Relaxed structures: Pm-3m BaNbO3(110) on Pm-3m YZn(110)

3 cells of BaNbO3(110) on 4 of YZn(110), with [1-11] along [001]; the film is strained by +0.4% and +0.4% in the plane and −0.2% along its normal. The learned potential PET-MAD placed the film on the substrate, for up to three pairs of terminations. DFT then relaxed up to 6 Å on each side of the interface, with the rest of the substrate held and the rest of the film rigid, and the same atoms of each slab alone.

The interface (12 Ba, 12 Nb, 36 O, 20 Y and 20 Zn atoms), relaxed in r2SCAN+rVV10:
100
Lattice="7.1059 0 0 0 10.0492 0 0 0 36" pbc="T T F"
Zn 1.774 2.506 6.607
Zn 5.327 2.506 6.607
Y 3.55 5.019 6.553
Y 7.103 5.019 6.553
Zn 1.774 7.53 6.607
Zn 5.327 7.53 6.607
Y 3.55 10.044 6.553
Y 7.103 10.044 6.553
Zn 1.78 -0.001 8.998
Zn 5.333 -0.001 8.998
Y 0.004 2.509 9.048
Y 3.556 2.509 9.048
Zn 1.78 5.024 8.998
Zn 5.333 5.024 8.998
Y 0.004 7.534 9.048
Y 3.556 7.534 9.048
Y 0 0 11.539
Y 3.553 0 11.539
Zn 1.776 2.512 11.539
Zn 5.329 2.512 11.539
Y 0 5.025 11.539
Y 3.553 5.025 11.539
Zn 1.776 7.537 11.539
Zn 5.329 7.537 11.539
Y 0.094 2.379 13.971
Y 3.739 2.712 14.036
Y 3.566 7.379 13.988
Y 0.012 7.636 14.093
Zn 5.073 10.005 14.134
Zn 2.133 10.036 14.232
Zn 1.564 4.973 14.268
Zn 5.636 5.039 14.457
Zn 2.168 1.969 16.199
Y 7.089 0.126 16.481
Zn 6.059 6.769 16.629
Zn 1.442 7.663 16.625
Y 3.357 5.257 16.696
Zn 4.607 2.183 16.872
Y 7.033 3.87 17.041
Y 3.851 9.318 17.005
O 1.908 4.345 18.102
O 4.097 7.095 18.117
O 6.962 0.346 18.576
Nb 5.545 1.416 19.323
O 6.804 3.083 19.433
O 4.335 9.703 19.358
Ba 1.99 1.402 19.618
Nb 3.17 7.976 19.644
Ba 6.734 8.078 19.681
Ba 4.431 4.73 19.808
Nb 0.897 4.783 19.754
O 1.984 6.415 19.874
O 4.378 2.217 20.886
O 2.002 8.962 20.986
O 1.973 3.824 21.114
O 6.725 5.537 21.076
O 4.412 7.288 21.106
O 6.717 0.549 21.208
O 2.057 1.338 22.53
Nb 3.226 3.015 22.529
Ba 6.748 2.984 22.508
O 4.396 4.7 22.525
O 6.805 8.052 22.541
Nb 0.831 9.751 22.501
Ba 4.415 9.771 22.458
Ba 2.037 6.403 22.605
Nb 5.587 6.395 22.556
O 6.781 0.516 23.962
O 4.411 2.193 23.96
O 2.044 3.866 23.962
O 6.78 5.543 23.96
O 4.413 7.215 23.962
O 2.042 8.893 23.96
Ba 2.017 1.37 25.416
Nb 5.592 1.359 25.417
O 6.779 3.03 25.42
Nb 0.855 4.709 25.417
Ba 4.385 4.72 25.416
O 2.042 6.38 25.42
Nb 3.224 8.058 25.417
Ba 6.754 8.07 25.416
O 4.41 9.729 25.42
O 4.338 2.242 26.735
O 6.707 5.592 26.735
O 1.97 8.941 26.735
O 6.718 0.56 26.913
O 1.981 3.909 26.913
O 4.349 7.259 26.913
O 2.033 1.361 28.264
Nb 3.376 2.926 28.298
O 4.402 4.711 28.264
Nb 5.745 6.275 28.298
O 6.77 8.061 28.264
Nb 1.008 9.625 28.298
Ba 6.827 3 28.423
Ba 2.09 6.35 28.423
Ba 4.459 9.7 28.423
O 4.498 2.129 29.5
O 6.866 5.479 29.5
O 2.129 8.829 29.5

The strained slab of Pm-3m BaNbO3(110) alone (12 Ba, 12 Nb and 36 O atoms), relaxed in r2SCAN+rVV10:
60
Lattice="7.1059 0 0 0 10.0492 0 0 0 25.6" pbc="T T F"
O 6.834 0.479 7.304
O 2.096 3.829 7.304
O 4.465 7.178 7.304
Ba 2.046 1.357 8.37
Ba 4.414 4.706 8.37
Ba 6.782 8.056 8.37
Nb 5.699 1.287 8.485
O 6.684 3.095 8.497
Nb 0.962 4.636 8.485
O 1.947 6.445 8.497
Nb 3.33 7.986 8.485
O 4.316 9.794 8.497
O 4.295 2.27 9.846
O 6.663 5.62 9.845
O 1.926 8.97 9.846
O 6.635 0.615 10.056
O 1.898 3.965 10.056
O 4.267 7.315 10.056
O 2.005 1.379 11.331
Nb 3.187 3.057 11.348
O 4.373 4.729 11.33
Nb 5.556 6.407 11.348
O 6.742 8.079 11.331
Nb 0.819 9.757 11.348
Ba 6.72 3.074 11.372
Ba 1.983 6.424 11.372
Ba 4.351 9.774 11.372
O 6.751 0.535 12.799
O 4.381 2.213 12.797
O 2.014 3.885 12.799
O 6.749 5.563 12.797
O 4.383 7.235 12.799
O 2.012 8.912 12.797
Ba 1.986 1.39 14.254
Nb 5.562 1.379 14.254
O 6.749 3.05 14.257
Nb 0.825 4.728 14.254
Ba 4.355 4.74 14.254
O 2.012 6.399 14.257
Nb 3.193 8.078 14.254
Ba 6.724 8.089 14.254
O 4.38 9.749 14.257
O 4.308 2.262 15.573
O 6.677 5.611 15.573
O 1.94 8.961 15.573
O 6.688 0.58 15.751
O 1.95 3.929 15.751
O 4.319 7.279 15.751
O 2.003 1.381 17.102
Nb 3.346 2.945 17.136
O 4.372 4.731 17.102
Nb 5.715 6.295 17.136
O 6.74 8.08 17.102
Nb 0.978 9.645 17.136
Ba 6.797 3.02 17.261
Ba 2.06 6.369 17.261
Ba 4.428 9.719 17.261
O 4.468 2.149 18.337
O 6.836 5.499 18.337
O 2.099 8.848 18.337
